Relaxed structures from a DFT study of the reaction O-H* + Hf(NEtMe)4 → O-Hf(NEtMe)3* + HNEtMe (first ligand exchange) on hydroxylated monoclinic ZrO2(001), with 7.5 bridging OH per nm²

They can include metastable forms, forms that only their symmetry keeps from distorting, and reference structures, such as a clean host or a free molecule. Many lattices were held, and may come from another functional. Learned potentials proposed many of the starting structures, and made any amorphous part.

A free molecule (12 C, 32 H, 1 Hf and 4 N atoms), relaxed in r2SCAN+rVV10:
49
pbc="F F F"
Hf 0.259 -0.251 0.021
C 1.5 2.864 -2.53
C 0.335 1.912 -2.272
N 0.732 0.61 -1.766
C 1.407 -0.217 -2.748
H 2.076 3.021 -1.614
H 2.178 2.473 -3.293
H 1.135 3.835 -2.879
H -0.243 1.788 -3.205
H -0.348 2.369 -1.547
H 1.554 -1.233 -2.357
H 0.818 -0.309 -3.676
H 2.402 0.164 -3.026
C -3.386 1.763 1.088
C -2.313 0.806 1.604
N -1.009 0.998 1.006
C -0.388 2.268 1.336
H -3.477 1.689 0.001
H -3.152 2.801 1.337
H -4.356 1.528 1.533
H -2.241 0.909 2.703
H -2.625 -0.228 1.413
H -0.898 3.132 0.887
H 0.65 2.293 0.971
H -0.346 2.434 2.427
C -2.295 -1.143 -1.779
C -1.766 -2.373 -1.06
N -0.608 -2.095 -0.23
C -0.115 -3.316 0.38
H -1.551 -0.737 -2.471
H -2.56 -0.35 -1.07
H -3.194 -1.387 -2.349
H -2.571 -2.807 -0.44
H -1.517 -3.147 -1.807
H 0.772 -3.118 0.987
H 0.163 -4.064 -0.381
H -0.875 -3.784 1.026
C 0.778 -0.879 3.21
C 2.11 -0.89 2.48
N 1.993 -0.566 1.07
C 3.3 -0.523 0.441
H 0.909 -1.197 4.247
H 0.059 -1.565 2.745
H 0.334 0.119 3.211
H 2.579 -1.886 2.591
H 2.799 -0.183 2.974
H 3.824 -1.489 0.525
H 3.95 0.237 0.905
H 3.217 -0.276 -0.621

A slab (12 C, 48 H, 1 Hf, 4 N, 72 O and 32 Zr atoms), relaxed in r2SCAN+rVV10 with the first 36 atoms held:
169
Lattice="10.2553 0 0 0 10.4642 0 0 0 32.5" pbc="T T F"
H 3.344 1.965 6.001
H 8.471 1.965 6.001
H 3.344 7.197 6
H 8.47 7.197 6.002
O 3.894 1.322 6.456
O 9.021 1.323 6.457
O 3.893 6.554 6.456
O 9.021 6.554 6.456
H 0.603 0.282 6.557
H 5.73 0.278 6.562
H 0.602 5.511 6.561
H 5.73 5.51 6.561
O 4.349 3.903 6.783
O 9.478 3.904 6.783
O 4.349 9.136 6.783
O 9.477 9.136 6.783
O 1.222 0.825 7.076
O 6.349 0.824 7.077
O 1.222 6.057 7.077
O 6.349 6.056 7.077
Zr 3.026 5.014 7.702
Zr 8.153 5.014 7.702
Zr 3.026 10.246 7.702
Zr 8.154 10.246 7.702
Zr 5.121 2.435 7.93
Zr 10.249 2.435 7.93
Zr 5.122 7.667 7.93
Zr 10.249 7.667 7.93
O 1.74 3.493 8.247
O 6.868 3.492 8.246
O 1.74 8.725 8.247
O 6.868 8.724 8.246
O 3.649 1.244 9.036
O 8.777 1.244 9.037
O 3.649 6.476 9.036
O 8.777 6.476 9.037
O 4.074 3.923 9.33
O 9.196 3.924 9.338
O 4.08 9.158 9.329
O 9.193 9.16 9.352
O 5.993 1.638 9.848
O 5.989 6.876 9.842
O 0.846 1.657 9.862
O 0.853 6.886 9.857
Zr 2.504 2.794 10.233
Zr 7.63 2.799 10.245
Zr 2.503 8.036 10.234
Zr 7.621 8.037 10.248
Zr 4.777 0.213 10.678
Zr 9.884 0.225 10.687
Zr 4.765 5.451 10.666
Zr 9.885 5.453 10.674
O 1.325 4.296 10.971
O 6.452 4.287 10.984
O 6.456 9.515 11.021
O 1.334 9.554 10.953
O 3.2 1.33 11.623
O 3.193 6.564 11.619
O 8.314 6.577 11.634
O 8.306 1.34 11.664
O 3.665 3.871 11.903
O 8.793 3.872 11.923
O 3.676 9.101 11.892
O 8.788 9.122 11.963
O 0.383 0.894 12.598
O 5.538 0.912 12.584
O 0.37 6.111 12.583
O 5.543 6.156 12.55
Zr 2.087 4.984 12.851
Zr 7.234 4.994 12.876
Zr 2.096 10.216 12.853
Zr 7.248 10.241 12.932
Zr 4.343 2.416 13.295
Zr 9.472 2.419 13.336
Zr 9.461 7.647 13.322
Zr 4.371 7.654 13.285
O 0.939 8.674 13.557
O 0.898 3.514 13.656
O 6.023 3.535 13.663
O 6.034 8.795 13.701
O 2.763 1.291 14.201
O 2.789 6.516 14.187
O 7.88 6.517 14.24
O 7.893 1.307 14.317
O 3.237 9.206 14.442
O 3.213 3.974 14.477
O 8.351 3.989 14.507
O 8.374 9.227 14.625
O 5.064 1.785 15.316
O 5.087 6.987 15.285
O 10.197 7.007 15.313
O 10.175 1.836 15.36
Zr 1.742 7.974 15.507
Zr 1.722 2.793 15.601
Zr 6.837 2.788 15.583
Zr 6.815 8.071 15.638
Zr 3.814 0.203 15.81
Zr 3.81 5.448 15.817
Zr 8.927 5.472 15.862
Zr 8.987 0.28 16.018
O 0.593 9.703 16.061
O 5.656 4.494 16.305
O 0.547 4.499 16.354
O 5.544 9.581 16.397
H 1.147 10.253 16.646
H 6.283 5.106 16.737
O 2.496 1.309 16.753
H 1.17 5.121 16.787
O 2.469 6.529 16.757
O 7.638 6.633 16.821
O 7.443 1.312 16.925
O 8.063 3.886 17.013
O 2.89 9.082 17.003
O 2.984 3.884 17.066
O 7.976 9.224 17.299
H 3.427 8.392 17.406
H 5.744 9.761 17.412
H 3.53 3.207 17.478
H 8.517 8.504 17.65
H 9.702 2.689 17.859
H 7.928 3.597 17.935
H 0.106 8.221 18.027
H 5.455 2.671 18.089
N 9.721 0.604 18.302
H 1.026 2.05 18.342
H 5.13 7.893 18.43
H 1.443 10.314 18.388
C 10.201 1.986 18.524
H 4.41 0.93 18.689
H 5.863 4.192 18.865
C 0.49 10.184 18.913
Hf 7.58 0.561 18.971
C 5.757 3.113 19.044
C 0.179 8.701 19.009
H 3.688 9.843 19.011
N 5.798 9.843 18.989
H 6.731 7.953 19.167
C 5.736 8.404 19.204
C 4.516 0.031 19.312
N 6.97 2.488 19.534
H 0.998 8.199 19.532
H 10.045 2.329 19.559
H 9.517 8.519 19.578
H 4.916 2.987 19.749
H 0.692 0.078 19.928
H 8.942 4.443 19.909
H 7.353 5.216 20.016
H 5.287 8.144 20.172
C 8.038 4.529 20.522
C 4.316 0.433 20.769
C 7.411 3.155 20.761
H 3.374 0.981 20.874
N 8.159 10.414 20.898
H 5.133 1.071 21.119
H 9.85 1.202 21.147
H 8.072 7.611 21.149
H 8.136 2.519 21.271
H 6.37 9.423 21.328
H 4.262 10.023 21.424
H 6.558 3.264 21.454
H 8.321 4.991 21.472
C 9.313 0.401 21.656
C 7.351 9.563 21.772
H 10.045 10.067 21.857
C 7.953 8.19 22.068
H 8.932 8.261 22.55
H 8.999 0.796 22.638
H 7.297 7.625 22.738
H 7.181 10.088 22.73

A slab (12 C, 48 H, 1 Hf, 4 N, 72 O and 32 Zr atoms), relaxed in r2SCAN+rVV10 with the first 36 atoms held:
169
Lattice="10.2553 0 0 0 10.4642 0 0 0 32.5" pbc="T T F"
H 3.344 1.965 6.001
H 8.471 1.965 6.001
H 3.344 7.197 6
H 8.47 7.197 6.002
O 3.894 1.322 6.456
O 9.021 1.323 6.457
O 3.893 6.554 6.456
O 9.021 6.554 6.456
H 0.603 0.282 6.557
H 5.73 0.278 6.562
H 0.602 5.511 6.561
H 5.73 5.51 6.561
O 4.349 3.903 6.783
O 9.478 3.904 6.783
O 4.349 9.136 6.783
O 9.477 9.136 6.783
O 1.222 0.825 7.076
O 6.349 0.824 7.077
O 1.222 6.057 7.077
O 6.349 6.056 7.077
Zr 3.026 5.014 7.702
Zr 8.153 5.014 7.702
Zr 3.026 10.246 7.702
Zr 8.154 10.246 7.702
Zr 5.121 2.435 7.93
Zr 10.249 2.435 7.93
Zr 5.122 7.667 7.93
Zr 10.249 7.667 7.93
O 1.74 3.493 8.247
O 6.868 3.492 8.246
O 1.74 8.725 8.247
O 6.868 8.724 8.246
O 3.649 1.244 9.036
O 8.777 1.244 9.037
O 3.649 6.476 9.036
O 8.777 6.476 9.037
O 4.073 3.921 9.331
O 9.197 3.925 9.33
O 4.081 9.159 9.328
O 9.189 9.159 9.355
O 5.997 1.631 9.838
O 5.994 6.868 9.834
O 0.844 1.658 9.864
O 0.854 6.888 9.853
Zr 2.505 2.792 10.237
Zr 7.63 2.798 10.239
Zr 2.503 8.037 10.233
Zr 7.618 8.038 10.253
Zr 4.777 0.219 10.678
Zr 9.883 0.222 10.691
Zr 4.76 5.452 10.667
Zr 9.889 5.452 10.669
O 1.336 9.556 10.948
O 1.331 4.301 10.965
O 6.434 4.267 10.999
O 6.453 9.516 11.026
O 3.205 1.331 11.625
O 3.188 6.564 11.617
O 8.315 6.574 11.637
O 8.306 1.341 11.666
O 3.667 3.874 11.914
O 8.791 3.869 11.894
O 3.677 9.103 11.889
O 8.783 9.119 11.979
O 5.55 6.183 12.529
O 0.382 0.888 12.598
O 5.556 0.944 12.577
O 0.368 6.106 12.58
Zr 2.1 10.22 12.849
Zr 2.086 4.984 12.853
Zr 7.237 5.005 12.861
Zr 7.244 10.24 12.939
Zr 4.36 2.427 13.318
Zr 9.461 2.423 13.317
Zr 9.466 7.631 13.341
Zr 4.365 7.654 13.283
O 0.902 3.498 13.638
O 0.938 8.679 13.552
O 5.986 3.617 13.734
O 6.019 8.809 13.707
O 2.768 1.298 14.198
O 2.787 6.52 14.189
O 7.892 1.305 14.33
O 7.857 6.515 14.256
O 8.37 3.987 14.434
O 3.237 9.212 14.443
O 3.197 3.979 14.491
O 8.367 9.224 14.651
O 5.074 1.777 15.329
O 5.099 6.953 15.281
O 10.202 7.014 15.305
O 10.164 1.837 15.363
Zr 1.722 7.974 15.5
Zr 1.708 2.794 15.586
Zr 6.874 2.864 15.605
Zr 6.818 8.04 15.633
Zr 3.819 0.214 15.8
Zr 3.795 5.444 15.833
Zr 8.886 5.418 15.893
Zr 8.981 0.285 15.997
O 0.575 9.713 16.074
O 0.532 4.497 16.338
O 5.539 9.553 16.414
O 5.551 4.429 16.474
H 1.154 10.291 16.607
O 2.484 1.296 16.746
H 1.152 5.138 16.748
O 2.458 6.526 16.763
O 7.984 3.957 16.942
H 6.231 4.967 16.916
O 7.684 6.719 16.852
O 7.448 1.34 16.964
O 2.877 9.084 17.008
O 2.926 3.869 17.081
H 3.514 3.176 17.397
H 3.417 8.377 17.377
O 7.984 9.295 17.377
H 5.785 9.75 17.376
H 8.491 8.526 17.675
H 9.556 2.711 17.922
H 0.961 2.116 18.127
H 0.106 8.251 18.104
N 9.732 0.62 18.339
H 5.318 3.022 18.414
H 1.456 10.341 18.396
C 10.186 2.017 18.487
H 7.598 3.264 18.515
H 4.955 8.014 18.641
H 3.794 10.095 18.724
H 4.684 1.128 18.777
Hf 7.614 0.571 18.909
C 0.516 10.224 18.946
H 6.661 7.949 19.096
C 0.199 8.746 19.076
N 5.858 9.889 19.077
C 4.597 0.149 19.267
C 5.718 8.463 19.303
N 7.184 2.835 19.379
C 5.776 3.284 19.366
H 10.225 2.346 19.538
H 5.711 4.373 19.461
H 9.051 4.917 19.486
H 1.025 8.25 19.595
H 9.544 8.578 19.661
H 0.735 0.141 19.951
H 7.467 5.527 19.966
H 5.227 2.825 20.189
C 8.299 4.89 20.279
H 5.422 8.218 20.332
C 7.867 3.457 20.55
C 4.124 0.365 20.702
H 3.181 0.921 20.694
H 8.737 2.86 20.811
N 8.1 0.165 20.93
H 9.89 1.29 21.096
H 8.736 5.327 21.181
H 7.934 7.864 21.241
H 3.94 9.879 21.21
H 4.852 0.926 21.295
H 7.182 3.393 21.402
H 6.283 9.72 21.429
C 9.267 0.608 21.674
C 7.278 9.838 21.848
H 9.92 10.241 21.98
C 7.837 8.449 22.159
H 8.969 1.135 22.597
H 8.818 8.489 22.639
H 7.162 7.91 22.833
H 7.154 10.39 22.797

A slab (12 C, 48 H, 1 Hf, 4 N, 72 O and 32 Zr atoms), relaxed in r2SCAN+rVV10 with the first 36 atoms held:
169
Lattice="10.2553 0 0 0 10.4642 0 0 0 32.5" pbc="T T F"
H 3.344 1.965 6.001
H 8.471 1.965 6.001
H 3.344 7.197 6
H 8.47 7.197 6.002
O 3.894 1.322 6.456
O 9.021 1.323 6.457
O 3.893 6.554 6.456
O 9.021 6.554 6.456
H 0.603 0.282 6.557
H 5.73 0.278 6.562
H 0.602 5.511 6.561
H 5.73 5.51 6.561
O 4.349 3.903 6.783
O 9.478 3.904 6.783
O 4.349 9.136 6.783
O 9.477 9.136 6.783
O 1.222 0.825 7.076
O 6.349 0.824 7.077
O 1.222 6.057 7.077
O 6.349 6.056 7.077
Zr 3.026 5.014 7.702
Zr 8.153 5.014 7.702
Zr 3.026 10.246 7.702
Zr 8.154 10.246 7.702
Zr 5.121 2.435 7.93
Zr 10.249 2.435 7.93
Zr 5.122 7.667 7.93
Zr 10.249 7.667 7.93
O 1.74 3.493 8.247
O 6.868 3.492 8.246
O 1.74 8.725 8.247
O 6.868 8.724 8.246
O 3.649 1.244 9.036
O 8.777 1.244 9.037
O 3.649 6.476 9.036
O 8.777 6.476 9.037
O 4.074 3.923 9.33
O 9.196 3.924 9.339
O 4.08 9.157 9.329
O 9.193 9.16 9.352
O 5.993 1.638 9.847
O 5.989 6.876 9.84
O 0.846 1.658 9.862
O 0.853 6.887 9.857
Zr 2.504 2.794 10.233
Zr 7.63 2.799 10.246
Zr 2.502 8.036 10.234
Zr 7.62 8.038 10.248
Zr 4.777 0.213 10.679
Zr 9.883 0.226 10.687
Zr 4.765 5.451 10.665
Zr 9.885 5.454 10.675
O 1.325 4.296 10.97
O 6.451 4.286 10.985
O 6.457 9.517 11.02
O 1.334 9.556 10.951
O 3.201 1.331 11.624
O 3.193 6.564 11.619
O 8.314 6.579 11.634
O 8.306 1.341 11.665
O 3.666 3.871 11.904
O 8.792 3.873 11.926
O 3.675 9.102 11.89
O 8.788 9.124 11.964
O 5.545 6.158 12.547
O 0.382 0.894 12.599
O 5.537 0.912 12.585
O 0.369 6.109 12.583
Zr 2.087 4.984 12.851
Zr 7.233 4.993 12.877
Zr 2.096 10.216 12.853
Zr 7.248 10.241 12.933
Zr 4.344 2.418 13.296
Zr 9.471 2.419 13.339
Zr 9.462 7.648 13.321
Zr 4.371 7.653 13.284
O 0.943 8.67 13.551
O 0.898 3.515 13.658
O 6.021 3.537 13.669
O 6.036 8.793 13.7
O 2.763 1.291 14.202
O 2.791 6.514 14.188
O 7.883 6.516 14.24
O 7.891 1.306 14.32
O 3.239 9.206 14.441
O 3.213 3.974 14.479
O 8.35 3.986 14.513
O 8.375 9.224 14.627
O 5.064 1.783 15.319
O 5.09 6.981 15.281
O 10.2 7.007 15.311
O 10.174 1.836 15.36
Zr 1.746 7.973 15.506
Zr 1.723 2.792 15.603
Zr 6.837 2.784 15.592
Zr 6.817 8.064 15.633
Zr 3.812 0.203 15.808
Zr 3.813 5.445 15.818
Zr 8.933 5.471 15.859
Zr 8.989 0.276 16.023
O 0.602 9.71 16.047
O 5.658 4.49 16.321
O 0.55 4.498 16.358
O 5.543 9.577 16.388
H 1.154 10.266 16.629
H 6.287 5.108 16.742
O 2.494 1.307 16.756
H 1.174 5.119 16.792
O 2.474 6.529 16.757
O 7.641 6.626 16.82
O 7.446 1.306 16.932
O 8.071 3.884 17.018
O 2.893 9.083 17.003
O 2.986 3.88 17.066
O 7.965 9.212 17.3
H 3.431 8.395 17.41
H 5.724 9.749 17.403
H 3.532 3.207 17.484
H 8.506 8.49 17.649
H 9.685 2.662 17.865
H 7.944 3.62 17.945
H 0.116 8.202 17.988
H 5.455 2.587 18.08
N 9.714 0.574 18.295
H 1.007 2.032 18.362
H 5.122 7.864 18.389
H 1.441 10.302 18.388
C 10.18 1.958 18.531
H 4.351 0.878 18.772
H 5.859 4.116 18.851
C 0.485 10.155 18.904
Hf 7.566 0.508 18.973
C 5.734 3.041 19.038
C 0.189 8.668 18.977
N 5.774 9.806 18.998
H 6.717 7.915 19.138
H 3.667 9.774 19.089
C 5.721 8.362 19.178
C 4.495 10.435 19.373
H 1.016 8.166 19.489
H 9.533 8.467 19.547
H 10.01 2.294 19.567
N 6.917 2.403 19.579
H 4.868 2.934 19.717
H 0.673 0.036 19.925
H 8.833 4.377 20.06
H 5.266 8.077 20.136
H 7.234 5.133 20.155
C 7.915 4.436 20.654
C 4.343 0.341 20.844
C 7.295 3.05 20.835
N 8.17 10.333 20.882
H 3.395 0.867 20.997
H 8.142 7.506 21.032
H 5.162 0.988 21.172
H 9.818 1.174 21.156
H 6.416 9.276 21.3
H 8.005 2.411 21.363
H 6.411 3.136 21.492
H 4.333 9.918 21.485
H 8.171 4.872 21.624
C 9.304 0.348 21.652
C 7.4 9.427 21.733
H 10.06 10.037 21.851
C 8.042 8.06 21.97
H 9.034 8.138 22.421
H 8.971 0.721 22.636
H 7.419 7.462 22.644
H 7.231 9.909 22.712

A slab (12 C, 48 H, 1 Hf, 4 N, 72 O and 32 Zr atoms), relaxed in r2SCAN+rVV10 with the first 36 atoms held:
169
Lattice="10.2553 0 0 0 10.4642 0 0 0 32.5" pbc="T T F"
H 3.344 1.965 6.001
H 8.471 1.965 6.001
H 3.344 7.197 6
H 8.47 7.197 6.002
O 3.894 1.322 6.456
O 9.021 1.323 6.457
O 3.893 6.554 6.456
O 9.021 6.554 6.456
H 0.603 0.282 6.557
H 5.73 0.278 6.562
H 0.602 5.511 6.561
H 5.73 5.51 6.561
O 4.349 3.903 6.783
O 9.478 3.904 6.783
O 4.349 9.136 6.783
O 9.477 9.136 6.783
O 1.222 0.825 7.076
O 6.349 0.824 7.077
O 1.222 6.057 7.077
O 6.349 6.056 7.077
Zr 3.026 5.014 7.702
Zr 8.153 5.014 7.702
Zr 3.026 10.246 7.702
Zr 8.154 10.246 7.702
Zr 5.121 2.435 7.93
Zr 10.249 2.435 7.93
Zr 5.122 7.667 7.93
Zr 10.249 7.667 7.93
O 1.74 3.493 8.247
O 6.868 3.492 8.246
O 1.74 8.725 8.247
O 6.868 8.724 8.246
O 3.649 1.244 9.036
O 8.777 1.244 9.037
O 3.649 6.476 9.036
O 8.777 6.476 9.037
O 4.074 3.924 9.33
O 9.196 3.924 9.339
O 4.08 9.157 9.329
O 9.192 9.16 9.351
O 5.993 1.638 9.847
O 5.989 6.875 9.84
O 0.846 1.658 9.862
O 0.853 6.886 9.857
Zr 2.504 2.794 10.233
Zr 7.63 2.799 10.246
Zr 2.503 8.036 10.234
Zr 7.621 8.038 10.248
Zr 4.777 0.213 10.678
Zr 9.883 0.225 10.687
Zr 4.765 5.452 10.665
Zr 9.885 5.453 10.674
O 1.325 4.297 10.969
O 6.451 4.286 10.986
O 6.456 9.515 11.02
O 1.334 9.555 10.951
O 3.2 1.331 11.623
O 3.193 6.564 11.619
O 8.313 6.578 11.635
O 8.306 1.34 11.665
O 3.665 3.871 11.903
O 8.792 3.872 11.926
O 3.675 9.102 11.891
O 8.787 9.122 11.963
O 5.545 6.159 12.547
O 0.382 0.893 12.597
O 5.539 0.914 12.584
O 0.37 6.109 12.582
Zr 2.086 4.984 12.85
Zr 7.233 4.994 12.876
Zr 2.095 10.215 12.852
Zr 7.248 10.24 12.933
Zr 4.344 2.417 13.295
Zr 9.47 2.416 13.339
Zr 9.46 7.646 13.322
Zr 4.371 7.654 13.285
O 0.941 8.67 13.553
O 0.898 3.513 13.656
O 6.019 3.541 13.669
O 6.034 8.794 13.703
O 2.764 1.29 14.2
O 2.791 6.514 14.187
O 7.879 6.516 14.243
O 7.889 1.304 14.32
O 3.237 9.205 14.44
O 3.212 3.974 14.478
O 8.349 3.986 14.511
O 8.376 9.224 14.623
O 5.064 1.783 15.318
O 5.089 6.983 15.287
O 10.197 7.003 15.311
O 10.174 1.83 15.357
Zr 1.741 7.97 15.504
Zr 1.721 2.789 15.598
Zr 6.837 2.788 15.588
Zr 6.823 8.062 15.637
Zr 3.813 0.201 15.806
Zr 3.812 5.444 15.818
Zr 8.929 5.466 15.866
Zr 8.983 0.273 16.025
O 0.594 9.702 16.057
O 5.652 4.482 16.328
O 0.549 4.495 16.353
O 5.55 9.584 16.393
H 1.152 10.263 16.628
O 2.492 1.298 16.75
H 1.174 5.118 16.785
H 6.279 5.085 16.773
O 2.468 6.522 16.755
O 7.643 6.629 16.826
O 7.445 1.321 16.933
O 8.067 3.885 17.025
O 2.889 9.073 16.998
O 2.983 3.874 17.065
O 7.968 9.219 17.291
H 3.424 8.383 17.405
H 5.772 9.792 17.382
H 3.536 3.199 17.47
H 8.504 8.498 17.648
H 9.732 2.669 17.848
H 7.941 3.572 17.943
H 0.079 8.191 18.02
H 5.503 2.808 18.157
N 9.719 0.585 18.301
H 1.05 2 18.313
H 1.427 10.267 18.41
C 10.227 1.959 18.509
H 5.118 7.969 18.458
H 4.487 1.051 18.721
H 3.707 9.963 18.87
C 0.465 10.147 18.923
Hf 7.588 0.605 18.994
H 5.946 4.282 19.018
C 0.137 8.667 19.005
N 5.808 9.91 19.015
C 5.817 3.193 19.132
H 6.716 8.013 19.204
C 5.726 8.475 19.234
C 4.52 0.107 19.282
H 10.096 2.313 19.544
H 0.943 8.158 19.542
N 7.043 2.55 19.562
H 9.466 8.49 19.559
H 4.974 3.04 19.825
H 0.654 0.031 19.944
H 5.27 8.222 20.2
H 7.672 4.306 20.516
C 4.206 0.408 20.742
C 7.584 3.227 20.739
H 3.246 0.93 20.811
N 8.169 0.009 20.926
H 8.603 2.874 20.917
H 9.889 1.227 21.148
H 4.977 1.039 21.191
H 8.013 7.662 21.188
H 4.124 9.957 21.335
H 6.362 9.518 21.375
C 9.311 0.478 21.69
C 7.352 9.639 21.808
H 5.76 3.428 21.921
C 6.781 3.05 22.023
H 10.013 10.139 21.965
C 7.931 8.256 22.103
H 6.733 1.992 22.293
H 8.981 0.947 22.634
H 8.924 8.311 22.557
H 7.255 3.595 22.845
H 7.281 7.714 22.798
H 7.203 10.165 22.769

A slab (12 C, 48 H, 1 Hf, 4 N, 72 O and 32 Zr atoms), relaxed in r2SCAN+rVV10 with the first 36 atoms held:
169
Lattice="10.2553 0 0 0 10.4642 0 0 0 32.5" pbc="T T F"
H 3.344 1.965 6.001
H 8.471 1.965 6.001
H 3.344 7.197 6
H 8.47 7.197 6.002
O 3.894 1.322 6.456
O 9.021 1.323 6.457
O 3.893 6.554 6.456
O 9.021 6.554 6.457
H 0.603 0.282 6.557
H 5.73 0.278 6.562
H 0.602 5.511 6.561
H 5.73 5.51 6.561
O 4.349 3.903 6.783
O 9.478 3.904 6.783
O 4.349 9.136 6.783
O 9.477 9.136 6.783
O 1.222 0.825 7.076
O 6.349 0.824 7.077
O 1.222 6.057 7.077
O 6.349 6.056 7.077
Zr 3.026 5.014 7.702
Zr 8.153 5.014 7.702
Zr 3.026 10.246 7.702
Zr 8.154 10.246 7.702
Zr 5.121 2.435 7.93
Zr 10.249 2.435 7.93
Zr 5.122 7.667 7.93
Zr 10.249 7.667 7.93
O 1.74 3.493 8.247
O 6.868 3.492 8.246
O 1.74 8.725 8.247
O 6.868 8.724 8.246
O 3.649 1.244 9.036
O 8.777 1.244 9.037
O 3.649 6.476 9.036
O 8.777 6.476 9.037
O 4.074 3.923 9.33
O 9.196 3.924 9.339
O 4.079 9.157 9.33
O 9.193 9.16 9.351
O 5.993 1.639 9.847
O 5.989 6.876 9.839
O 0.847 1.656 9.86
O 0.854 6.885 9.855
Zr 2.504 2.794 10.234
Zr 7.63 2.798 10.246
Zr 2.502 8.036 10.234
Zr 7.621 8.037 10.248
Zr 4.777 0.213 10.679
Zr 9.884 0.226 10.687
Zr 4.765 5.451 10.665
Zr 9.885 5.454 10.674
O 1.324 4.294 10.972
O 6.452 4.285 10.984
O 6.457 9.517 11.018
O 1.333 9.553 10.954
O 3.2 1.331 11.626
O 3.194 6.564 11.619
O 8.315 6.578 11.632
O 8.307 1.34 11.664
O 3.665 3.871 11.905
O 8.793 3.873 11.926
O 3.675 9.103 11.893
O 8.789 9.123 11.963
O 5.545 6.156 12.545
O 0.385 0.897 12.596
O 5.537 0.911 12.584
O 0.374 6.115 12.578
Zr 2.087 4.983 12.852
Zr 7.232 4.99 12.876
Zr 2.095 10.215 12.855
Zr 7.249 10.241 12.931
Zr 4.343 2.415 13.297
Zr 9.473 2.419 13.339
Zr 9.463 7.648 13.319
Zr 4.369 7.65 13.283
O 0.938 8.679 13.562
O 0.895 3.521 13.664
O 6.021 3.533 13.667
O 6.037 8.789 13.696
O 2.759 1.287 14.209
O 2.79 6.512 14.189
O 7.886 6.514 14.235
O 7.893 1.306 14.316
O 3.238 9.201 14.446
O 3.213 3.97 14.482
O 8.348 3.982 14.513
O 8.374 9.223 14.626
O 5.064 1.776 15.312
O 5.095 6.974 15.274
O 10.206 6.998 15.306
O 10.179 1.831 15.359
Zr 1.749 7.974 15.512
Zr 1.726 2.789 15.61
Zr 6.834 2.772 15.592
Zr 6.816 8.062 15.624
Zr 3.807 0.203 15.814
Zr 3.814 5.445 15.819
Zr 8.939 5.466 15.853
Zr 8.989 0.277 16.023
O 0.597 9.695 16.07
O 5.657 4.486 16.319
O 0.55 4.492 16.367
O 5.537 9.569 16.382
H 6.289 5.107 16.73
H 1.134 10.214 16.695
O 2.513 1.323 16.773
H 1.172 5.107 16.809
O 2.482 6.538 16.761
O 7.648 6.62 16.811
O 7.441 1.288 16.927
O 8.068 3.876 17.016
O 2.885 9.1 17.02
O 2.986 3.89 17.072
O 7.967 9.201 17.299
H 3.413 8.412 17.439
H 5.69 9.707 17.409
H 3.525 3.21 17.488
H 8.521 8.478 17.625
H 9.675 2.652 17.843
H 7.945 3.6 17.936
H 5.409 2.402 18.025
H 0.138 8.207 17.996
N 9.693 0.568 18.281
H 4.97 7.801 18.343
H 0.978 2.029 18.403
C 10.145 1.953 18.532
H 1.421 10.323 18.482
H 5.785 3.972 18.756
H 6.666 7.739 18.807
C 0.438 10.159 18.944
Hf 7.548 0.441 18.981
C 5.651 2.901 18.973
C 0.165 8.665 18.99
N 5.785 9.663 18.998
C 5.713 8.209 19.057
H 4.397 0.778 19.164
H 3.688 9.653 19.241
H 0.982 8.175 19.528
H 9.494 8.433 19.524
N 6.828 2.311 19.572
H 9.936 2.292 19.559
H 4.755 2.817 19.611
C 4.555 10.24 19.574
H 0.554 0.037 19.979
H 5.407 7.849 20.048
H 7.633 4.127 20.268
C 7.304 3.147 20.669
H 7.308 8.379 20.746
N 8.222 10.284 20.867
H 8.19 2.685 21.106
C 4.552 10.318 21.096
H 9.602 1.343 21.281
H 5.409 0.435 21.446
H 5.456 4.032 21.426
H 3.633 0.33 21.452
C 7.806 9.024 21.465
H 4.608 9.325 21.549
C 9.183 0.453 21.76
C 6.288 3.416 21.777
H 8.681 8.467 21.846
H 10.042 10.239 21.929
H 5.875 2.481 22.166
H 7.116 9.153 22.313
H 6.768 3.949 22.603
H 7.727 1.459 23.024
C 8.624 0.844 23.128
H 9.369 1.413 23.692
H 8.364 10.43 23.723
